Relaxed structures: Fd-3m ZnGa2O4(100) on Ibam SiSe2(110)

2 cells of ZnGa2O4(100) on 2 of SiSe2(110), with [011] along [001]; the film is strained by −0.6% and −3.5% in the plane and +2.5% along its normal. The learned potential PET-MAD placed the film on the substrate, for up to three pairs of terminations. DFT then relaxed up to 6 Å on each side of the interface, with the rest of the substrate held and the rest of the film rigid, and the same atoms of each slab alone.

The interface (36 Ga, 72 O, 32 Se, 16 Si and 18 Zn atoms), relaxed in r2SCAN+rVV10:
174
Lattice="5.8508 0 0 0 11.3601 0 0 0 53.76" pbc="T T F"
Se 5.833 3.573 6.98
Se 2.908 9.253 6.98
Se 2.906 5.561 8.319
Se 5.831 11.241 8.319
Si 1.444 3.853 8.704
Si 4.37 3.853 8.702
Si 1.444 9.533 8.702
Si 4.37 9.533 8.704
Se 2.905 2.138 9.055
Se 5.83 7.819 9.055
Se 5.833 4.134 10.431
Se 2.908 9.814 10.431
Se 0 0.337 12.1
Se 2.925 6.017 12.1
Se 2.925 2.368 13.365
Se 0 8.048 13.365
Si 1.463 0.674 13.821
Si 4.388 0.674 13.821
Si 1.463 6.354 13.821
Si 4.388 6.354 13.821
Se 0 4.661 14.277
Se 2.925 10.341 14.277
Se 0 1.011 15.542
Se 2.925 6.691 15.542
Se 2.925 2.84 17.199
Se 0 8.52 17.199
Se 0 4.871 18.464
Se 2.925 10.551 18.464
Si 1.463 3.177 18.92
Si 4.388 3.177 18.92
Si 1.463 8.857 18.92
Si 4.388 8.857 18.92
Se 0 1.484 19.376
Se 2.925 7.164 19.376
Se 2.925 3.514 20.641
Se 0 9.194 20.641
Se 2.54 11.183 22.28
Se 5.337 5.637 22.366
Se 5.456 1.837 23.619
Se 2.387 7.597 23.75
Si 4.018 0.113 23.989
Si 1.084 0.152 24.007
Si 0.927 5.89 24.122
Si 3.828 5.867 24.057
Se 2.379 4.123 24.303
Se 5.478 9.774 24.431
Se 2.568 0.477 25.705
Se 5.259 6.107 25.817
O 1.359 2.902 27.032
O 1.202 8.756 26.986
O 2.288 6.091 27.085
Ga 1.984 4.438 27.448
Ga 0.33 10.154 27.403
O 5.386 0.374 27.471
Zn 1.469 7.377 28.223
Zn 1.166 1.603 28.304
Ga 4.399 0.175 29.213
O 2.928 4.392 29.234
O 3.134 10.105 29.236
O 5.543 4.421 29.262
O 5.744 10.007 29.344
O 2.999 1.564 29.408
Ga 4.29 5.818 29.466
O 5.639 7.24 29.474
Ga 4.282 3.042 29.573
O 3.012 7.28 29.57
Ga 4.341 8.727 29.608
O 5.645 1.652 29.663
Zn 1.279 4.361 30.441
Zn 1.562 10.055 30.408
O 4.307 0.238 31.416
O 4.325 5.91 31.441
Ga 2.84 1.5 31.509
O 4.256 2.866 31.488
Ga 5.811 7.216 31.534
O 4.35 8.527 31.517
Ga 5.758 1.513 31.579
Ga 2.862 7.214 31.565
O 1.398 0.205 31.656
O 1.384 2.845 31.666
O 1.395 5.893 31.656
O 1.418 8.533 31.661
Zn 4.327 10.115 32.649
Zn 4.317 4.396 32.668
O 0.049 1.531 33.551
O 2.748 1.531 33.551
O 0.049 7.211 33.551
O 2.748 7.211 33.551
Ga 1.398 0.112 33.678
Ga 1.399 2.951 33.674
Ga 1.398 5.792 33.678
Ga 1.399 8.631 33.674
O 0.049 4.371 33.8
O 2.747 4.371 33.8
O 0.049 10.051 33.8
O 2.747 10.051 33.8
Zn 4.324 1.531 34.717
Zn 4.324 7.211 34.717
O 1.398 0.003 35.689
O 1.398 3.058 35.688
O 1.398 5.683 35.689
O 1.398 8.739 35.688
Ga 2.861 4.37 35.808
Ga 5.786 4.37 35.808
Ga 2.861 10.05 35.808
Ga 5.786 10.05 35.808
O 4.324 0.003 35.929
O 4.324 3.058 35.928
O 4.324 5.683 35.929
O 4.324 8.738 35.928
Zn 1.399 1.531 36.9
Zn 1.399 7.211 36.9
O 2.974 4.371 37.816
O 5.673 4.371 37.816
O 2.974 10.051 37.816
O 5.673 10.051 37.816
Ga 4.324 0.111 37.939
Ga 4.324 2.952 37.943
Ga 4.324 5.791 37.939
Ga 4.324 8.632 37.943
O 2.975 1.531 38.065
O 5.673 1.531 38.065
O 2.975 7.211 38.065
O 5.673 7.211 38.065
Zn 1.398 4.371 38.982
Zn 1.398 10.051 38.982
O 4.324 0.218 39.953
O 4.324 2.843 39.954
O 4.324 5.898 39.953
O 4.324 8.523 39.954
Ga 2.861 1.53 40.073
Ga 5.786 1.53 40.073
Ga 2.861 7.21 40.073
Ga 5.786 7.21 40.073
O 1.398 0.218 40.194
O 1.398 2.843 40.194
O 1.398 5.898 40.194
O 1.398 8.523 40.194
Zn 4.263 4.371 41.152
Zn 4.263 10.051 41.152
O 0.053 1.539 42.08
O 2.747 1.528 42.084
O 0.053 7.219 42.08
O 2.747 7.208 42.084
Ga 1.382 0.085 42.188
Ga 1.433 2.938 42.215
Ga 1.382 5.765 42.188
Ga 1.433 8.618 42.215
O 0.034 4.299 42.251
O 0.034 9.98 42.251
O 2.729 4.359 42.357
O 2.729 10.039 42.357
Zn 4.322 1.671 43.227
Zn 4.322 7.351 43.227
O 1.264 5.647 44.116
O 1.264 11.327 44.116
Ga 5.692 4.29 44.171
Ga 5.692 9.97 44.171
O 4.404 0.039 44.356
O 1.367 3.074 44.386
O 4.404 5.719 44.356
O 1.367 8.754 44.386
O 4.221 3.152 44.532
Ga 2.799 4.492 44.489
O 4.221 8.832 44.532
Ga 2.799 10.172 44.489
Zn 1.304 1.374 45.538
Zn 1.304 7.054 45.538
Ga 4.291 0.771 46.155
Ga 4.291 6.452 46.155
O 2.682 0.044 46.255
O 2.682 5.724 46.255
O 5.734 1.438 46.767
O 5.734 7.118 46.767

The strained slab of Fd-3m ZnGa2O4(100) alone (36 Ga, 72 O and 18 Zn atoms), relaxed in r2SCAN+rVV10:
126
Lattice="5.8508 0 0 0 11.3601 0 0 0 33.6" pbc="T T F"
O 1.825 2.744 6.902
O 1.075 8.744 6.888
O 2.139 6.026 7.002
O 5.411 0.377 7.449
Ga 2.038 4.374 7.4
Ga 0.332 10.152 7.456
Zn 1.062 1.65 8.138
Zn 1.423 7.349 8.116
Ga 4.394 0.195 9.213
O 2.929 4.405 9.213
O 5.541 4.416 9.177
O 3.125 10.115 9.181
O 5.734 10.014 9.349
O 3.017 1.572 9.418
Ga 4.286 5.822 9.433
O 5.622 7.247 9.424
Ga 4.27 3.046 9.543
O 2.994 7.281 9.503
O 5.673 1.68 9.607
Ga 4.319 8.725 9.563
Zn 1.267 4.37 10.391
Zn 1.574 10.072 10.387
O 4.33 0.248 11.374
O 4.323 5.918 11.395
Ga 2.852 1.516 11.465
Ga 5.777 1.533 11.534
O 4.281 2.88 11.458
Ga 2.852 7.218 11.515
Ga 5.805 7.23 11.493
O 4.335 8.531 11.472
O 1.409 0.22 11.623
O 1.394 2.865 11.629
O 1.387 5.902 11.61
O 1.414 8.54 11.619
Zn 4.322 4.407 12.634
Zn 4.332 10.124 12.608
O 0.053 1.543 13.51
O 2.752 1.543 13.51
O 0.053 7.223 13.51
O 2.752 7.223 13.51
Ga 1.402 0.123 13.637
Ga 1.403 2.963 13.633
Ga 1.402 5.803 13.637
Ga 1.403 8.643 13.633
O 0.053 4.383 13.759
O 2.752 4.383 13.759
O 0.053 10.063 13.759
O 2.752 10.063 13.759
Zn 4.328 1.543 14.676
Zn 4.328 7.223 14.676
O 1.403 0.015 15.648
O 1.403 3.07 15.647
O 1.403 5.695 15.648
O 1.403 8.75 15.647
Ga 2.865 4.382 15.767
Ga 5.791 4.382 15.767
Ga 2.865 10.062 15.767
Ga 5.791 10.062 15.767
O 4.328 0.015 15.888
O 4.328 3.07 15.887
O 4.328 5.695 15.888
O 4.328 8.75 15.887
Zn 1.403 1.543 16.859
Zn 1.403 7.223 16.859
O 2.979 4.383 17.775
O 5.677 4.383 17.775
O 2.979 10.063 17.775
O 5.677 10.063 17.775
Ga 4.328 0.123 17.898
Ga 4.328 2.963 17.902
Ga 4.328 5.803 17.898
Ga 4.328 8.643 17.902
O 2.979 1.543 18.024
O 5.677 1.543 18.024
O 2.979 7.223 18.024
O 5.677 7.223 18.024
Zn 1.403 4.383 18.941
Zn 1.403 10.063 18.941
O 4.328 0.23 19.912
O 4.328 2.855 19.913
O 4.328 5.91 19.912
O 4.328 8.535 19.913
Ga 2.865 1.542 20.032
Ga 5.791 1.542 20.032
Ga 2.865 7.222 20.032
Ga 5.791 7.222 20.032
O 1.402 0.23 20.153
O 1.403 2.855 20.153
O 1.402 5.91 20.153
O 1.403 8.535 20.153
Zn 4.268 4.383 21.111
Zn 4.268 10.063 21.111
O 2.752 1.54 22.043
O 0.058 1.551 22.039
O 0.058 7.231 22.039
O 2.752 7.22 22.043
Ga 1.386 0.096 22.147
Ga 1.386 5.777 22.147
Ga 1.438 2.95 22.174
O 0.038 4.311 22.21
Ga 1.438 8.63 22.174
O 0.038 9.991 22.21
O 2.733 4.371 22.316
O 2.733 10.051 22.316
Zn 4.327 1.683 23.186
Zn 4.327 7.363 23.186
Ga 5.697 4.302 24.13
O 1.268 5.659 24.075
Ga 5.697 9.982 24.13
O 1.268 11.339 24.075
O 4.408 0.051 24.315
O 1.371 3.086 24.345
O 4.408 5.731 24.315
O 1.371 8.766 24.345
Ga 2.803 4.504 24.448
Ga 2.803 10.184 24.448
O 4.226 3.164 24.491
O 4.226 8.844 24.491
Zn 1.308 1.386 25.497
Zn 1.308 7.066 25.497
Ga 4.295 0.783 26.114
Ga 4.295 6.463 26.114
O 2.687 0.055 26.214
O 2.687 5.736 26.214
O 5.739 1.449 26.726
O 5.739 7.13 26.726

The interface (36 Ga, 72 O, 32 Se, 16 Si and 18 Zn atoms), relaxed in r2SCAN+rVV10:
174
Lattice="5.8508 0 0 0 11.3601 0 0 0 53.76" pbc="T T F"
Se 5.833 3.573 6.78
Se 2.908 9.253 6.78
Se 2.906 5.561 8.12
Se 5.831 11.241 8.12
Si 1.444 3.853 8.504
Si 4.37 3.853 8.503
Si 1.444 9.533 8.503
Si 4.37 9.533 8.504
Se 2.905 2.138 8.855
Se 5.83 7.819 8.855
Se 5.833 4.134 10.231
Se 2.908 9.814 10.231
Se 0 0.337 11.9
Se 2.925 6.017 11.9
Se 2.925 2.368 13.165
Se 0 8.048 13.165
Si 1.463 0.674 13.621
Si 4.388 0.674 13.621
Si 1.463 6.354 13.621
Si 4.388 6.354 13.621
Se 0 4.661 14.077
Se 2.925 10.341 14.077
Se 0 1.011 15.342
Se 2.925 6.691 15.342
Se 2.925 2.84 16.999
Se 0 8.52 16.999
Se 0 4.871 18.264
Se 2.925 10.551 18.264
Si 1.463 3.177 18.72
Si 4.388 3.177 18.72
Si 1.463 8.857 18.72
Si 4.388 8.857 18.72
Se 0 1.484 19.176
Se 2.925 7.164 19.176
Se 2.925 3.514 20.441
Se 0 9.194 20.441
Se 3.998 10.953 22.848
Se 1.766 7.383 23.018
Se 1.105 1.965 23.07
Se 4.665 4.991 23.076
Si 2.568 0.679 24.249
Si 5.477 0.671 24.197
Si 0.276 6.232 24.281
Si 3.209 6.219 24.334
Se 1.105 10.56 25.223
Se 1.73 4.871 25.474
Se 4.667 7.567 25.465
Se 4.043 1.821 25.565
O 1.193 1.916 27.14
O 1.344 7.639 27.186
Ga 0.282 0.468 27.54
O 5.1 4.844 27.514
Ga 0.389 6.207 27.565
O 4.983 10.482 27.572
Zn 1.578 2.909 28.662
Zn 1.595 8.634 28.715
Ga 4.535 4.789 29.311
Ga 4.506 10.476 29.389
O 0.083 0.631 29.507
O 3.262 0.573 29.509
O 3.298 6.242 29.491
O 0.114 6.319 29.509
O 3.195 3.369 29.63
O 3.199 9.042 29.7
O 0 3.359 29.767
O 0.003 9.041 29.79
Ga 4.52 1.9 29.851
Ga 4.542 7.57 29.868
Zn 1.699 0.605 30.662
Zn 1.736 6.283 30.656
O 4.529 4.747 31.604
O 4.532 10.431 31.608
O 4.52 2.14 31.728
Ga 0.141 3.49 31.749
O 4.528 7.815 31.744
Ga 3.081 3.494 31.76
Ga 0.145 9.164 31.762
Ga 3.081 9.166 31.769
O 1.622 2.164 31.862
O 1.617 4.78 31.871
O 1.627 7.834 31.869
O 1.615 10.459 31.878
Zn 4.538 0.553 32.859
Zn 4.539 6.22 32.863
O 0.264 3.465 33.761
O 2.963 3.465 33.761
O 0.264 9.145 33.761
O 2.963 9.145 33.761
Ga 1.614 2.045 33.884
Ga 1.613 4.885 33.887
Ga 1.614 7.725 33.884
Ga 1.613 10.565 33.887
O 0.265 0.625 34.01
O 2.963 0.625 34.01
O 0.265 6.305 34.01
O 2.963 6.305 34.01
Zn 4.539 3.465 34.927
Zn 4.539 9.145 34.927
O 1.613 1.938 35.898
O 1.614 4.993 35.899
O 1.613 7.618 35.898
O 1.614 10.673 35.899
Ga 0.151 0.626 36.018
Ga 3.076 0.626 36.018
Ga 0.151 6.306 36.018
Ga 3.076 6.306 36.018
O 4.539 1.938 36.138
O 4.539 4.993 36.139
O 4.539 7.618 36.138
O 4.539 10.673 36.139
Zn 1.614 3.465 37.109
Zn 1.614 9.145 37.109
O 0.037 0.625 38.026
O 3.19 0.625 38.026
O 0.037 6.305 38.026
O 3.19 6.305 38.026
Ga 4.539 4.885 38.149
Ga 4.539 10.565 38.149
Ga 4.539 2.045 38.152
Ga 4.539 7.725 38.152
O 0.037 3.465 38.275
O 3.19 3.465 38.275
O 0.037 9.145 38.275
O 3.19 9.145 38.275
Zn 1.614 0.625 39.192
Zn 1.614 6.305 39.192
O 4.539 2.153 40.164
O 4.539 4.778 40.163
O 4.539 7.833 40.164
O 4.539 10.458 40.163
Ga 0.151 3.466 40.283
Ga 3.076 3.466 40.283
Ga 0.151 9.146 40.283
Ga 3.076 9.146 40.283
O 1.614 2.153 40.404
O 1.613 4.778 40.403
O 1.614 7.833 40.404
O 1.613 10.458 40.403
Zn 4.472 0.626 41.362
Zn 4.472 6.306 41.362
O 0.274 3.457 42.286
O 2.96 3.473 42.293
O 0.274 9.137 42.286
O 2.96 9.153 42.293
Ga 1.651 2.059 42.424
Ga 1.598 4.912 42.394
Ga 1.651 7.739 42.424
Ga 1.598 10.592 42.394
O 0.247 0.702 42.462
O 0.247 6.382 42.462
O 2.939 0.638 42.572
O 2.939 6.318 42.572
Zn 4.539 3.321 43.426
Zn 4.539 9.001 43.426
O 1.477 5.03 44.328
O 1.477 10.71 44.328
Ga 0.056 0.712 44.38
Ga 0.056 6.392 44.38
O 1.582 1.923 44.606
O 4.625 4.955 44.554
O 1.582 7.603 44.606
O 4.625 10.635 44.554
Ga 3.012 0.505 44.718
O 4.432 1.847 44.746
Ga 3.012 6.185 44.718
O 4.432 7.527 44.746
Zn 1.499 3.629 45.739
Zn 1.499 9.309 45.739
Ga 4.495 4.229 46.35
O 2.894 4.977 46.45
Ga 4.495 9.909 46.35
O 2.894 10.657 46.45
O 0.085 3.549 46.976
O 0.085 9.229 46.976

The strained slab of Fd-3m ZnGa2O4(100) alone (36 Ga, 72 O and 18 Zn atoms), relaxed in r2SCAN+rVV10:
126
Lattice="5.8508 0 0 0 11.3601 0 0 0 33.6" pbc="T T F"
O 1.284 1.884 6.893
O 1.284 7.565 6.893
Ga 0.306 0.533 7.319
O 5.08 4.845 7.258
Ga 0.306 6.213 7.319
O 5.08 10.525 7.258
Zn 1.596 2.907 8.408
Zn 1.596 8.587 8.408
Ga 4.533 4.787 9.078
Ga 4.533 10.467 9.078
O 3.283 0.557 9.236
O 3.283 6.238 9.236
O 0.086 0.631 9.277
O 0.086 6.311 9.277
O 3.201 3.363 9.39
O 3.201 9.044 9.39
O 0.005 3.354 9.504
O 0.005 9.035 9.504
Ga 4.523 1.892 9.607
Ga 4.523 7.572 9.607
Zn 1.723 0.599 10.398
Zn 1.723 6.28 10.398
O 4.532 4.744 11.343
O 4.532 10.424 11.343
O 4.522 2.138 11.479
Ga 0.144 3.485 11.49
Ga 3.082 3.491 11.504
O 4.522 7.818 11.479
Ga 0.144 9.165 11.49
Ga 3.082 9.171 11.504
O 1.626 2.158 11.6
O 1.616 4.777 11.613
O 1.626 7.838 11.6
O 1.616 10.457 11.613
Zn 4.54 0.542 12.599
Zn 4.54 6.222 12.599
O 0.265 3.463 13.498
O 2.963 3.463 13.498
O 0.265 9.143 13.498
O 2.963 9.143 13.498
Ga 1.614 2.042 13.622
Ga 1.614 4.882 13.625
Ga 1.614 7.722 13.622
Ga 1.614 10.562 13.625
O 0.265 0.623 13.748
O 2.963 0.622 13.748
O 0.265 6.303 13.748
O 2.963 6.302 13.748
Zn 4.539 3.463 14.665
Zn 4.539 9.143 14.665
O 1.614 1.935 15.635
O 1.614 4.991 15.636
O 1.614 7.615 15.635
O 1.614 10.671 15.636
Ga 0.151 0.624 15.756
Ga 3.076 0.624 15.755
Ga 0.151 6.304 15.756
Ga 3.076 6.304 15.755
O 4.539 1.935 15.876
O 4.539 4.991 15.876
O 4.539 7.615 15.876
O 4.539 10.671 15.876
Zn 1.614 3.462 16.847
Zn 1.614 9.142 16.847
O 0.038 0.623 17.763
O 3.19 0.623 17.763
O 0.038 6.303 17.763
O 3.19 6.303 17.763
Ga 4.539 2.042 17.89
Ga 4.539 4.882 17.887
Ga 4.539 7.722 17.89
Ga 4.539 10.562 17.887
O 0.037 3.462 18.013
O 3.19 3.463 18.013
O 0.037 9.142 18.013
O 3.19 9.143 18.013
Zn 1.614 0.623 18.93
Zn 1.614 6.303 18.93
O 4.539 2.151 19.901
O 4.539 4.775 19.9
O 4.539 7.831 19.901
O 4.539 10.455 19.9
Ga 0.151 3.463 20.02
Ga 3.076 3.464 20.021
Ga 0.151 9.143 20.02
Ga 3.076 9.144 20.021
O 1.614 2.151 20.141
O 1.613 4.775 20.141
O 1.614 7.831 20.141
O 1.613 10.455 20.141
Zn 4.473 0.624 21.1
Zn 4.473 6.304 21.1
O 0.274 3.454 22.024
O 2.96 3.471 22.031
O 0.274 9.134 22.024
O 2.96 9.15 22.031
Ga 1.598 4.91 22.132
Ga 1.598 10.59 22.132
O 0.248 0.699 22.2
Ga 1.651 2.057 22.162
O 0.248 6.379 22.2
Ga 1.651 7.737 22.162
O 2.939 0.635 22.31
O 2.939 6.315 22.31
Zn 4.54 3.318 23.164
Zn 4.54 8.998 23.164
Ga 0.056 0.709 24.117
O 1.478 5.028 24.066
Ga 0.056 6.389 24.117
O 1.478 10.708 24.066
O 1.582 1.921 24.344
O 4.625 4.953 24.292
O 1.582 7.601 24.344
O 4.625 10.633 24.292
Ga 3.012 0.503 24.456
O 4.432 1.845 24.484
Ga 3.012 6.183 24.456
O 4.432 7.525 24.484
Zn 1.5 3.627 25.477
Zn 1.5 9.306 25.477
Ga 4.495 4.226 26.088
Ga 4.495 9.907 26.088
O 2.894 4.975 26.188
O 2.894 10.655 26.188
O 0.085 3.546 26.714
O 0.085 9.226 26.714
